Relaxed structures from a DFT study of an adlayer of Cp on N-terminated ε-TaN(10-11)

They can include metastable forms and reference structures, such as a clean host or a free molecule. Learned potentials proposed many of the starting structures, and made any amorphous part.

A slab (C30H30N84Ta84), relaxed in rev-vdW-DF2 with the first 98 atoms held:
228
Lattice="14.9646 0 0 -5.2147 13.088 0 0 0 27.5" pbc="T T F"
N 11.251 1.442 6
N 1.955 3.312 6
N 7.623 5.182 6
N -1.673 7.051 6
N 3.996 8.921 6
N 9.664 10.791 6
N 0.368 12.661 6
Ta 7.607 0.112 6.553
Ta 13.276 1.981 6.553
Ta 3.98 3.851 6.553
Ta 9.648 5.721 6.553
Ta 0.352 7.59 6.553
Ta 6.02 9.46 6.553
Ta -3.276 11.33 6.553
N 3.023 0.073 6.961
Ta 1.599 1.541 6.961
N 8.692 1.943 6.961
Ta 7.267 3.411 6.961
N -0.604 3.812 6.961
Ta -2.029 5.281 6.961
N 5.064 5.682 6.961
Ta 3.64 7.15 6.961
N 10.732 7.552 6.961
Ta 9.308 9.02 6.961
N 1.436 9.422 6.961
Ta 0.012 10.89 6.961
N 7.105 11.291 6.961
Ta 5.68 12.76 6.961
Ta 4.886 1.101 7.369
Ta 10.555 2.971 7.369
Ta 1.259 4.841 7.369
Ta 6.927 6.711 7.369
Ta -2.369 8.58 7.369
Ta 3.3 10.45 7.369
Ta 8.968 12.32 7.369
N -0.182 1.239 7.922
N 5.487 3.109 7.922
N 11.155 4.979 7.922
N 1.859 6.848 7.922
N 7.527 8.718 7.922
N -1.769 10.588 7.922
N 3.9 12.457 7.922
N 6.716 0.673 8.447
N 12.385 2.542 8.447
N 3.089 4.412 8.447
N 8.757 6.282 8.447
N -0.539 8.151 8.447
N 5.129 10.021 8.447
N -4.167 11.891 8.447
Ta 8.741 1.212 9
Ta -0.555 3.081 9
Ta 5.113 4.951 9
Ta 10.782 6.821 9
Ta 1.486 8.69 9
Ta 7.154 10.56 9
Ta -2.142 12.43 9
Ta 12.029 0.772 9.408
N 4.157 1.173 9.408
Ta 2.733 2.641 9.408
N 9.826 3.043 9.408
Ta 8.401 4.511 9.408
N 0.529 4.912 9.408
Ta -0.895 6.381 9.408
N 6.198 6.782 9.408
Ta 4.773 8.251 9.408
N -3.098 8.652 9.408
Ta 10.442 10.12 9.408
N 2.57 10.521 9.408
Ta 1.146 11.99 9.408
N 8.239 12.391 9.408
Ta 0.352 0.332 9.816
Ta 6.02 2.201 9.816
Ta 11.689 4.071 9.816
Ta 2.393 5.941 9.816
Ta 8.061 7.811 9.816
Ta -1.235 9.68 9.816
Ta 4.433 11.55 9.816
N 10.248 0.469 10.369
N 0.952 2.339 10.369
N 6.62 4.209 10.369
N 12.289 6.078 10.369
N 2.993 7.948 10.369
N 8.661 9.818 10.369
N -0.635 11.688 10.369
N 7.85 1.772 10.894
N -1.446 3.642 10.894
N 4.223 5.512 10.894
N 9.891 7.382 10.894
N 0.595 9.251 10.894
N 6.263 11.121 10.894
N -3.033 12.991 10.894
Ta 4.206 0.442 11.447
Ta 9.875 2.312 11.447
Ta 0.579 4.181 11.447
Ta 6.247 6.051 11.447
Ta -3.049 7.921 11.447
Ta 2.619 9.79 11.447
Ta 8.288 11.66 11.447
N 14.592 0.397 11.84
Ta 13.162 1.862 11.835
N 5.289 2.254 11.834
Ta 3.876 3.732 11.842
N 10.98 4.139 11.849
Ta 9.556 5.606 11.833
N 1.67 6.006 11.839
Ta 0.245 7.474 11.836
N 7.339 7.877 11.847
Ta 5.916 9.347 11.839
N -1.96 9.746 11.843
Ta -3.387 11.214 11.839
N 3.709 11.617 11.847
Ta 2.284 13.083 11.841
Ta 1.494 1.447 12.274
Ta 7.148 3.297 12.253
Ta 12.84 5.182 12.265
Ta 3.536 7.055 12.272
Ta 9.208 8.916 12.278
Ta -0.09 10.795 12.276
Ta 5.577 12.668 12.277
N 11.389 1.558 12.832
N 2.104 3.427 12.833
N 7.768 5.308 12.778
N -1.526 7.168 12.822
N 4.149 9.034 12.837
N 9.807 10.902 12.837
N 0.52 12.776 12.84
N 8.974 2.846 13.291
N 3.328 0.99 13.402
N -0.296 4.728 13.401
N 5.37 6.59 13.393
N 11.036 8.455 13.418
N 1.744 10.334 13.403
N 7.407 12.214 13.412
Ta 5.436 1.558 13.89
Ta 11.05 3.445 13.906
Ta 1.815 5.297 13.877
Ta 7.448 7.167 13.883
Ta -1.823 9.026 13.882
Ta 3.849 10.9 13.885
Ta 9.514 12.777 13.886
Ta 8.586 1.059 14.211
Ta -0.733 2.891 14.171
Ta 4.974 4.753 14.184
N 12.07 5.267 14.224
Ta 10.617 6.623 14.235
Ta 1.322 8.501 14.185
Ta 7.003 10.377 14.186
Ta -2.298 12.244 14.181
N 4.792 12.753 14.249
N 0.725 1.527 14.255
N 6.449 3.388 14.319
N 2.769 7.135 14.261
N 8.424 8.988 14.259
N -0.862 10.871 14.259
Ta 8.348 4.454 14.575
Ta 11.898 0.701 14.844
Ta 2.633 2.553 14.833
Ta -1.029 6.273 14.834
Ta 4.681 8.145 14.834
Ta 10.322 10.028 14.836
Ta 1.045 11.898 14.837
N 6.862 0.765 15.093
N 12.488 2.629 15.064
N 3.213 4.492 15.073
N 8.841 6.27 15.145
N -0.429 8.211 15.082
N 5.259 10.085 15.083
N -4.051 11.971 15.083
H -0.432 3.411 16.427
H -1.856 12.809 16.42
H 5.365 5.231 16.475
H 10.762 7.156 16.503
C 10.656 8.241 16.547
H -2.165 8.937 16.547
H 1.539 9.035 16.457
H 3.547 10.797 16.531
H 7.197 11.006 16.532
C 3.12 0.775 16.555
H 5.189 1.696 16.6
C -0.641 4.473 16.551
H 1.443 5.294 16.62
C 5.143 6.296 16.558
H 7.221 7.109 16.595
C -3.22 9.186 16.643
C 1.413 10.112 16.552
C 2.496 11.058 16.632
C 4.108 1.821 16.667
C 0.375 5.483 16.689
C 6.154 7.314 16.662
C 7.005 12.07 16.651
H 12.122 4.521 16.827
H 4.8 12.166 16.839
H 9.088 12.892 16.752
C 8.02 13.077 16.793
H 0.933 0.758 16.869
C 1.867 1.303 16.916
C -1.886 5.033 16.898
H 2.953 6.354 16.894
C 3.906 6.865 16.923
C 9.471 8.9 16.947
C 5.755 12.664 16.914
H 8.484 8.457 16.96
H -0.76 10.314 16.968
C 0.226 10.762 16.957
C 11.18 0.942 17.231
C 12.582 1.176 17.205
C 3.43 2.956 17.177
C -0.268 6.639 17.195
C 5.519 8.475 17.166
C -3.765 10.386 17.162
C 1.954 12.258 17.157
H 7.713 0.09 17.343
C 2.047 2.657 17.288
C -1.662 6.378 17.283
C 4.126 8.216 17.284
C 9.797 10.223 17.314
C 0.557 12.088 17.327
H 13.057 2.125 17.42
H 3.881 3.912 17.416
H 0.207 7.582 17.44
H 5.998 9.42 17.399
H -3.219 11.299 17.372
H 10.411 1.676 17.458
H 1.284 3.32 17.676
H -2.408 7.063 17.665
H 3.38 8.903 17.665
H 9.108 10.966 17.698
H -0.126 12.831 17.721

A slab (C30H30N84Ta84), relaxed in rev-vdW-DF2 with the first 98 atoms held:
228
Lattice="14.9646 0 0 -5.2147 13.088 0 0 0 27.5" pbc="T T F"
N 11.251 1.442 6
N 1.955 3.312 6
N 7.623 5.182 6
N -1.673 7.051 6
N 3.996 8.921 6
N 9.664 10.791 6
N 0.368 12.661 6
Ta 7.607 0.112 6.553
Ta 13.276 1.981 6.553
Ta 3.98 3.851 6.553
Ta 9.648 5.721 6.553
Ta 0.352 7.59 6.553
Ta 6.02 9.46 6.553
Ta -3.276 11.33 6.553
N 3.023 0.073 6.961
Ta 1.599 1.541 6.961
N 8.692 1.943 6.961
Ta 7.267 3.411 6.961
N -0.604 3.812 6.961
Ta -2.029 5.281 6.961
N 5.064 5.682 6.961
Ta 3.64 7.15 6.961
N 10.732 7.552 6.961
Ta 9.308 9.02 6.961
N 1.436 9.422 6.961
Ta 0.012 10.89 6.961
N 7.105 11.291 6.961
Ta 5.68 12.76 6.961
Ta 4.886 1.101 7.369
Ta 10.555 2.971 7.369
Ta 1.259 4.841 7.369
Ta 6.927 6.711 7.369
Ta -2.369 8.58 7.369
Ta 3.3 10.45 7.369
Ta 8.968 12.32 7.369
N -0.182 1.239 7.922
N 5.487 3.109 7.922
N 11.155 4.979 7.922
N 1.859 6.848 7.922
N 7.527 8.718 7.922
N -1.769 10.588 7.922
N 3.9 12.457 7.922
N 6.716 0.673 8.447
N 12.385 2.542 8.447
N 3.089 4.412 8.447
N 8.757 6.282 8.447
N -0.539 8.151 8.447
N 5.129 10.021 8.447
N -4.167 11.891 8.447
Ta 8.741 1.212 9
Ta -0.555 3.081 9
Ta 5.113 4.951 9
Ta 10.782 6.821 9
Ta 1.486 8.69 9
Ta 7.154 10.56 9
Ta -2.142 12.43 9
Ta 12.029 0.772 9.408
N 4.157 1.173 9.408
Ta 2.733 2.641 9.408
N 9.826 3.043 9.408
Ta 8.401 4.511 9.408
N 0.529 4.912 9.408
Ta -0.895 6.381 9.408
N 6.198 6.782 9.408
Ta 4.773 8.251 9.408
N -3.098 8.652 9.408
Ta 10.442 10.12 9.408
N 2.57 10.521 9.408
Ta 1.146 11.99 9.408
N 8.239 12.391 9.408
Ta 0.352 0.332 9.816
Ta 6.02 2.201 9.816
Ta 11.689 4.071 9.816
Ta 2.393 5.941 9.816
Ta 8.061 7.811 9.816
Ta -1.235 9.68 9.816
Ta 4.433 11.55 9.816
N 10.248 0.469 10.369
N 0.952 2.339 10.369
N 6.62 4.209 10.369
N 12.289 6.078 10.369
N 2.993 7.948 10.369
N 8.661 9.818 10.369
N -0.635 11.688 10.369
N 7.85 1.772 10.894
N -1.446 3.642 10.894
N 4.223 5.512 10.894
N 9.891 7.382 10.894
N 0.595 9.251 10.894
N 6.263 11.121 10.894
N -3.033 12.991 10.894
Ta 4.206 0.442 11.447
Ta 9.875 2.312 11.447
Ta 0.579 4.181 11.447
Ta 6.247 6.051 11.447
Ta -3.049 7.921 11.447
Ta 2.619 9.79 11.447
Ta 8.288 11.66 11.447
Ta 7.505 -0.001 11.841
N 14.597 0.394 11.844
Ta 13.172 1.865 11.836
Ta 3.875 3.735 11.844
N 10.959 4.141 11.838
Ta 9.527 5.603 11.837
N 1.652 6.011 11.84
Ta 0.226 7.473 11.845
Ta 5.925 9.35 11.846
N -1.967 9.746 11.827
Ta -3.386 11.214 11.834
N 3.72 11.63 11.832
N 5.3 2.264 11.858
N 7.347 7.879 11.853
Ta 1.502 1.446 12.277
Ta 7.162 3.31 12.28
Ta 12.833 5.19 12.277
Ta 3.524 7.05 12.252
Ta 9.208 8.923 12.27
Ta -0.108 10.78 12.267
Ta 5.589 12.662 12.268
N 11.401 1.563 12.826
N 2.106 3.43 12.845
N 7.755 5.29 12.838
N -1.528 7.172 12.843
N 4.139 9.053 12.778
N 9.809 10.906 12.82
N 0.502 12.769 12.792
N 5.352 6.584 13.327
N 1.743 10.274 13.316
N 3.337 0.974 13.401
N 8.987 2.853 13.423
N -0.294 4.735 13.409
N 11.029 8.471 13.409
N 7.417 12.194 13.415
Ta 3.811 10.933 13.838
Ta 5.44 1.511 13.898
Ta 11.102 3.429 13.877
Ta 1.818 5.315 13.89
Ta 7.423 7.184 13.907
Ta -1.82 9.042 13.894
Ta 9.515 12.758 13.884
Ta 8.584 1.021 14.22
Ta -0.694 2.896 14.172
Ta 4.964 4.774 14.204
Ta 10.605 6.631 14.179
N 8.418 9.024 14.224
Ta -2.313 12.229 14.188
N 4.819 12.75 14.242
N 0.736 1.515 14.265
N 6.377 3.369 14.262
N 12.055 5.264 14.251
N 2.828 7.122 14.27
Ta 6.975 10.386 14.255
N -0.849 10.882 14.284
Ta 1.349 8.569 14.43
Ta 4.624 8.157 14.638
Ta 1.139 11.799 14.63
Ta 11.924 0.697 14.821
Ta 2.653 2.532 14.833
Ta 8.252 4.434 14.848
Ta 10.282 10.012 14.849
Ta -1.029 6.308 14.857
N 6.855 0.62 15.142
N 12.515 2.637 15.061
N 3.237 4.488 15.086
N 8.854 6.368 15.062
N -0.498 8.254 15.143
N -4.063 11.941 15.088
N 5.168 10.069 15.216
C 2.925 11.049 16.031
C 1.681 10.214 16.271
H -0.047 3.523 16.377
H 10.901 7.184 16.419
C 4.181 10.136 16.364
H 5.187 1.324 16.511
C 2.142 8.782 16.492
H 6.961 10.987 16.533
H 9.172 12.566 16.482
H -2.058 12.7 16.497
C 3.044 0.696 16.55
C 4.143 1.622 16.604
H 8.884 1.654 16.571
C -0.426 4.524 16.586
C 10.676 8.236 16.575
C 3.647 8.712 16.578
H 2.971 11.986 16.608
C 6.967 12.08 16.553
C 8.148 12.912 16.609
C 8.638 2.711 16.659
H 1.506 5.697 16.726
H -2.219 9.134 16.707
H 6.437 2.683 16.838
H 10.67 3.663 16.768
C 9.594 3.778 16.795
H 12.375 4.217 16.756
C 0.418 5.68 16.756
H 8.468 8.226 16.782
C -3.298 9.265 16.76
C 7.359 3.24 16.91
C -1.749 4.883 16.877
C 9.408 8.762 16.884
H 0.878 0.945 16.989
C 1.873 1.376 16.961
H 0.947 10.568 17.022
C 5.868 12.87 16.997
C 12.964 1.073 17.144
C 3.633 2.84 17.122
H 4.836 12.548 17.068
C 7.488 4.621 17.213
C 8.877 4.93 17.199
C -0.428 6.715 17.233
C -3.99 10.403 17.237
H 13.607 1.931 17.312
C 2.234 2.7 17.312
H 4.197 3.75 17.295
C -1.764 6.247 17.262
H 1.606 8.247 17.28
C 9.584 10.111 17.277
H 4.708 10.533 17.251
C 11.567 1.052 17.362
H 9.302 5.901 17.419
H 6.681 5.309 17.451
H -0.125 7.719 17.498
H 4.034 8.264 17.51
H -3.544 11.357 17.498
H -2.615 6.8 17.639
H 8.807 10.772 17.642
H 1.574 3.468 17.7
H 10.969 1.868 17.752

A slab (C30H30N84Ta84), relaxed in rev-vdW-DF2 with the first 98 atoms held:
228
Lattice="14.9646 0 0 -5.2147 13.088 0 0 0 27.5" pbc="T T F"
N 11.251 1.442 6
N 1.955 3.312 6
N 7.623 5.182 6
N -1.673 7.051 6
N 3.996 8.921 6
N 9.664 10.791 6
N 0.368 12.661 6
Ta 7.607 0.112 6.553
Ta 13.276 1.981 6.553
Ta 3.98 3.851 6.553
Ta 9.648 5.721 6.553
Ta 0.352 7.59 6.553
Ta 6.02 9.46 6.553
Ta -3.276 11.33 6.553
N 3.023 0.073 6.961
Ta 1.599 1.541 6.961
N 8.692 1.943 6.961
Ta 7.267 3.411 6.961
N -0.604 3.812 6.961
Ta -2.029 5.281 6.961
N 5.064 5.682 6.961
Ta 3.64 7.15 6.961
N 10.732 7.552 6.961
Ta 9.308 9.02 6.961
N 1.436 9.422 6.961
Ta 0.012 10.89 6.961
N 7.105 11.291 6.961
Ta 5.68 12.76 6.961
Ta 4.886 1.101 7.369
Ta 10.555 2.971 7.369
Ta 1.259 4.841 7.369
Ta 6.927 6.711 7.369
Ta -2.369 8.58 7.369
Ta 3.3 10.45 7.369
Ta 8.968 12.32 7.369
N -0.182 1.239 7.922
N 5.487 3.109 7.922
N 11.155 4.979 7.922
N 1.859 6.848 7.922
N 7.527 8.718 7.922
N -1.769 10.588 7.922
N 3.9 12.457 7.922
N 6.716 0.673 8.447
N 12.385 2.542 8.447
N 3.089 4.412 8.447
N 8.757 6.282 8.447
N -0.539 8.151 8.447
N 5.129 10.021 8.447
N -4.167 11.891 8.447
Ta 8.741 1.212 9
Ta -0.555 3.081 9
Ta 5.113 4.951 9
Ta 10.782 6.821 9
Ta 1.486 8.69 9
Ta 7.154 10.56 9
Ta -2.142 12.43 9
Ta 12.029 0.772 9.408
N 4.157 1.173 9.408
Ta 2.733 2.641 9.408
N 9.826 3.043 9.408
Ta 8.401 4.511 9.408
N 0.529 4.912 9.408
Ta -0.895 6.381 9.408
N 6.198 6.782 9.408
Ta 4.773 8.251 9.408
N -3.098 8.652 9.408
Ta 10.442 10.12 9.408
N 2.57 10.521 9.408
Ta 1.146 11.99 9.408
N 8.239 12.391 9.408
Ta 0.352 0.332 9.816
Ta 6.02 2.201 9.816
Ta 11.689 4.071 9.816
Ta 2.393 5.941 9.816
Ta 8.061 7.811 9.816
Ta -1.235 9.68 9.816
Ta 4.433 11.55 9.816
N 10.248 0.469 10.369
N 0.952 2.339 10.369
N 6.62 4.209 10.369
N 12.289 6.078 10.369
N 2.993 7.948 10.369
N 8.661 9.818 10.369
N -0.635 11.688 10.369
N 7.85 1.772 10.894
N -1.446 3.642 10.894
N 4.223 5.512 10.894
N 9.891 7.382 10.894
N 0.595 9.251 10.894
N 6.263 11.121 10.894
N -3.033 12.991 10.894
Ta 4.206 0.442 11.447
Ta 9.875 2.312 11.447
Ta 0.579 4.181 11.447
Ta 6.247 6.051 11.447
Ta -3.049 7.921 11.447
Ta 2.619 9.79 11.447
Ta 8.288 11.66 11.447
Ta 13.178 1.868 11.842
N 5.302 2.268 11.843
Ta 3.874 3.737 11.84
Ta 9.541 5.609 11.844
N 1.662 6.009 11.837
Ta 0.233 7.471 11.832
N 7.324 7.874 11.838
Ta 5.9 9.338 11.842
N -1.938 9.739 11.848
Ta -3.36 11.209 11.821
N 3.707 11.615 11.834
Ta 2.283 13.084 11.839
N 14.593 0.392 11.87
N 10.963 4.142 11.852
Ta 1.491 1.431 12.278
Ta 7.171 3.315 12.275
Ta 12.83 5.185 12.277
Ta 3.532 7.051 12.272
Ta 9.187 8.918 12.26
Ta -0.074 10.79 12.258
Ta 5.568 12.649 12.271
N 11.382 1.569 12.775
N 2.09 3.44 12.802
N 7.777 5.298 12.841
N -1.538 7.162 12.831
N 4.132 9.029 12.828
N 9.829 10.937 12.799
N 0.512 12.779 12.825
N 11.012 8.476 13.32
N 3.335 0.991 13.384
N 9 2.844 13.4
N -0.309 4.729 13.409
N 5.365 6.593 13.408
N 1.75 10.341 13.405
N 7.398 12.161 13.384
Ta 5.433 1.561 13.884
Ta 11.093 3.414 13.889
Ta 1.791 5.297 13.876
Ta 7.476 7.165 13.894
Ta -1.87 9.044 13.906
Ta 3.852 10.896 13.889
Ta 9.478 12.777 13.934
Ta 8.577 1.01 14.2
Ta -0.697 2.902 14.21
Ta 4.961 4.762 14.198
Ta 10.629 6.668 14.214
N 2.75 7.123 14.247
Ta 1.308 8.5 14.169
N -0.824 10.842 14.211
Ta -2.245 12.227 14.166
N 0.738 1.518 14.254
N 6.407 3.396 14.261
N 12.04 5.265 14.255
N 8.478 8.994 14.309
Ta 6.99 10.355 14.302
N 4.843 12.745 14.284
Ta 10.366 10.088 14.614
Ta 11.975 0.677 14.656
Ta 2.622 2.592 14.751
Ta 8.313 4.408 14.834
Ta -1.03 6.296 14.841
Ta 4.625 8.137 14.85
Ta 1.001 11.886 14.849
N 6.817 0.737 15.087
N 12.519 2.551 15.105
N 3.188 4.46 15.087
N 8.897 6.369 15.098
N -0.428 8.223 15.06
N 5.158 10.057 15.109
N -3.935 11.937 15.056
C 8.693 11.403 16.024
C 8.538 12.918 16.136
H 5.409 5.269 16.435
H 1.685 9.084 16.413
H 2.451 0.236 16.459
H 14.608 0.407 16.498
H 8.959 1.482 16.488
H 9.608 10.96 16.52
H 4.958 1.312 16.612
C 8.767 2.555 16.553
H 10.869 3.321 16.551
H -0.686 3.477 16.565
C 9.806 3.548 16.628
C -0.771 4.559 16.624
C 5.114 6.311 16.559
C 1.403 10.12 16.588
C 7.443 10.857 16.557
C 2.712 1.269 16.695
H 1.371 5.183 16.658
C 0.329 5.478 16.727
H 7.129 7.33 16.704
C 6.042 7.404 16.739
H -0.805 10.019 16.728
C 12.437 0.069 16.82
C 4.028 1.825 16.844
H 2.93 6.16 16.804
H 7.363 9.81 16.846
H 3.428 11.1 16.764
C 2.344 11.192 16.786
H 6.583 2.664 16.917
C 7.548 3.157 16.932
H 12.009 4.849 16.923
C -1.956 5.261 16.942
C 3.823 6.762 16.889
C 0.108 10.593 16.855
C 6.625 11.894 17.029
C 9.209 4.729 17.139
C -0.202 6.712 17.171
C 5.281 8.486 17.246
C 0.208 11.956 17.229
C 1.589 12.306 17.233
C 1.795 2.208 17.26
C 7.815 4.503 17.287
H 9.714 5.669 17.338
C -1.615 6.596 17.263
C 3.915 8.115 17.288
H 0.727 2.043 17.378
H 0.36 7.619 17.363
H 7.203 0.192 17.496
H 12.238 0.936 17.453
H -2.308 7.394 17.518
H 5.652 9.457 17.54
H 5.646 11.755 17.493
H -0.617 12.584 17.544
C 3.903 3.015 17.616
H 7.099 5.22 17.675
H 3.114 8.731 17.677
C 2.551 3.241 17.875
H 4.717 3.678 17.904
H 2.14 4.088 18.419

A slab (C35H35N84Ta84), relaxed in rev-vdW-DF2 with the first 98 atoms held:
238
Lattice="14.9646 0 0 -5.2147 13.088 0 0 0 27.5" pbc="T T F"
N 11.251 1.442 6
N 1.955 3.312 6
N 7.623 5.182 6
N -1.673 7.051 6
N 3.996 8.921 6
N 9.664 10.791 6
N 0.368 12.661 6
Ta 7.607 0.112 6.553
Ta 13.276 1.981 6.553
Ta 3.98 3.851 6.553
Ta 9.648 5.721 6.553
Ta 0.352 7.59 6.553
Ta 6.02 9.46 6.553
Ta -3.276 11.33 6.553
N 3.023 0.073 6.961
Ta 1.599 1.541 6.961
N 8.692 1.943 6.961
Ta 7.267 3.411 6.961
N -0.604 3.812 6.961
Ta -2.029 5.281 6.961
N 5.064 5.682 6.961
Ta 3.64 7.15 6.961
N 10.732 7.552 6.961
Ta 9.308 9.02 6.961
N 1.436 9.422 6.961
Ta 0.012 10.89 6.961
N 7.105 11.291 6.961
Ta 5.68 12.76 6.961
Ta 4.886 1.101 7.369
Ta 10.555 2.971 7.369
Ta 1.259 4.841 7.369
Ta 6.927 6.711 7.369
Ta -2.369 8.58 7.369
Ta 3.3 10.45 7.369
Ta 8.968 12.32 7.369
N -0.182 1.239 7.922
N 5.487 3.109 7.922
N 11.155 4.979 7.922
N 1.859 6.848 7.922
N 7.527 8.718 7.922
N -1.769 10.588 7.922
N 3.9 12.457 7.922
N 6.716 0.673 8.447
N 12.385 2.542 8.447
N 3.089 4.412 8.447
N 8.757 6.282 8.447
N -0.539 8.151 8.447
N 5.129 10.021 8.447
N -4.167 11.891 8.447
Ta 8.741 1.212 9
Ta -0.555 3.081 9
Ta 5.113 4.951 9
Ta 10.782 6.821 9
Ta 1.486 8.69 9
Ta 7.154 10.56 9
Ta -2.142 12.43 9
Ta 12.029 0.772 9.408
N 4.157 1.173 9.408
Ta 2.733 2.641 9.408
N 9.826 3.043 9.408
Ta 8.401 4.511 9.408
N 0.529 4.912 9.408
Ta -0.895 6.381 9.408
N 6.198 6.782 9.408
Ta 4.773 8.251 9.408
N -3.098 8.652 9.408
Ta 10.442 10.12 9.408
N 2.57 10.521 9.408
Ta 1.146 11.99 9.408
N 8.239 12.391 9.408
Ta 0.352 0.332 9.816
Ta 6.02 2.201 9.816
Ta 11.689 4.071 9.816
Ta 2.393 5.941 9.816
Ta 8.061 7.811 9.816
Ta -1.235 9.68 9.816
Ta 4.433 11.55 9.816
N 10.248 0.469 10.369
N 0.952 2.339 10.369
N 6.62 4.209 10.369
N 12.289 6.078 10.369
N 2.993 7.948 10.369
N 8.661 9.818 10.369
N -0.635 11.688 10.369
N 7.85 1.772 10.894
N -1.446 3.642 10.894
N 4.223 5.512 10.894
N 9.891 7.382 10.894
N 0.595 9.251 10.894
N 6.263 11.121 10.894
N -3.033 12.991 10.894
Ta 4.206 0.442 11.447
Ta 9.875 2.312 11.447
Ta 0.579 4.181 11.447
Ta 6.247 6.051 11.447
Ta -3.049 7.921 11.447
Ta 2.619 9.79 11.447
Ta 8.288 11.66 11.447
N 14.594 0.396 11.84
Ta 13.169 1.864 11.835
N 5.299 2.265 11.84
Ta 3.873 3.734 11.835
N 10.967 4.135 11.841
Ta 9.541 5.604 11.835
N 1.67 6.005 11.84
Ta 0.245 7.473 11.835
N 7.339 7.875 11.84
Ta 5.913 9.343 11.835
N -1.957 9.744 11.841
Ta -3.382 11.213 11.835
N 3.711 11.614 11.84
Ta 2.286 13.082 11.835
Ta 1.495 1.444 12.271
Ta 7.164 3.313 12.272
Ta 12.832 5.182 12.271
Ta 3.536 7.053 12.271
Ta 9.205 8.923 12.272
Ta -0.092 10.792 12.272
Ta 5.576 12.661 12.271
N 11.399 1.553 12.83
N 2.104 3.424 12.83
N 7.772 5.294 12.831
N -1.524 7.163 12.831
N 4.144 9.032 12.83
N 9.813 10.903 12.831
N 0.517 12.772 12.831
N 3.33 0.99 13.398
N 8.998 2.859 13.398
N -0.299 4.728 13.398
N 5.37 6.599 13.398
N 11.039 8.469 13.398
N 1.742 10.337 13.398
N 7.41 12.207 13.398
Ta 5.438 1.548 13.879
Ta 11.105 3.416 13.879
Ta 1.809 5.287 13.878
Ta 7.479 7.158 13.878
Ta -1.818 9.025 13.879
Ta 3.849 10.895 13.878
Ta 9.519 12.767 13.878
Ta 8.588 1.026 14.179
Ta -0.709 2.895 14.179
Ta 4.961 4.765 14.178
Ta 10.63 6.636 14.178
Ta 1.332 8.504 14.18
Ta 7.001 10.374 14.178
Ta -2.293 12.245 14.177
N 0.726 1.519 14.254
N 6.395 3.388 14.255
N 12.062 5.256 14.254
N 2.766 7.127 14.254
N 8.436 8.998 14.255
N -0.861 10.866 14.255
N 4.806 12.735 14.253
Ta 11.913 0.673 14.835
Ta 2.621 2.546 14.833
Ta 8.292 4.417 14.834
Ta -1.01 6.283 14.835
Ta 4.659 8.153 14.834
Ta 10.332 10.027 14.834
Ta 1.034 11.894 14.835
N 6.838 0.742 15.077
N 12.505 2.608 15.077
N 3.21 4.482 15.076
N 8.88 6.354 15.076
N -0.418 8.218 15.077
N 5.25 10.089 15.076
N -4.044 11.963 15.076
H 8.824 1.566 16.441
H -0.44 3.424 16.442
H 5.275 5.296 16.438
H 10.893 7.176 16.438
H 1.569 9.04 16.444
H 7.3 10.902 16.44
H -1.992 12.779 16.435
C 3.035 0.758 16.547
H 5.135 1.545 16.547
C 8.672 2.638 16.55
H 10.793 3.364 16.539
C 5.077 6.361 16.549
C 10.727 8.246 16.549
H -2.124 8.997 16.542
H 3.532 10.844 16.548
C 4.072 1.752 16.646
C 9.738 3.602 16.644
C -0.617 4.492 16.552
H 1.489 5.26 16.56
H 7.17 7.164 16.557
C -3.183 9.222 16.644
C 1.413 10.111 16.552
C 7.107 11.968 16.551
H 9.202 12.764 16.563
C 0.428 5.477 16.657
C 6.106 7.364 16.652
C 2.475 11.079 16.65
C 8.139 12.967 16.657
H 0.853 0.855 16.931
C 1.817 1.347 16.941
H 12.165 4.609 16.927
C -1.832 5.092 16.941
H 2.893 6.44 16.92
C 3.853 6.94 16.937
H 8.548 8.381 16.947
C 9.52 8.856 16.949
H -0.767 10.265 16.948
H 4.922 12.056 16.918
C 5.883 12.552 16.936
H 6.494 2.799 16.955
C 7.473 3.262 16.953
C 0.21 10.732 16.951
C 12.74 1.045 17.18
C 3.467 2.92 17.174
C 9.17 4.785 17.176
C -0.169 6.65 17.181
C 5.489 8.527 17.177
C -3.766 10.4 17.175
C 1.902 12.261 17.18
C 11.347 0.804 17.313
C 2.075 2.686 17.317
C 7.774 4.59 17.333
C -1.563 6.428 17.32
C 4.097 8.281 17.312
C 9.804 10.189 17.327
C 0.506 12.061 17.331
H 7.639 0.096 17.401
H 13.233 1.983 17.409
H 3.966 3.856 17.398
H 9.696 5.708 17.395
H 0.338 7.582 17.408
H 5.98 9.466 17.404
H -3.25 11.328 17.395
H 10.617 1.502 17.705
H 1.35 3.388 17.713
H 7.074 5.315 17.73
H -2.283 7.137 17.712
H 3.365 8.977 17.705
H 9.094 10.905 17.724
H -0.199 12.784 17.727
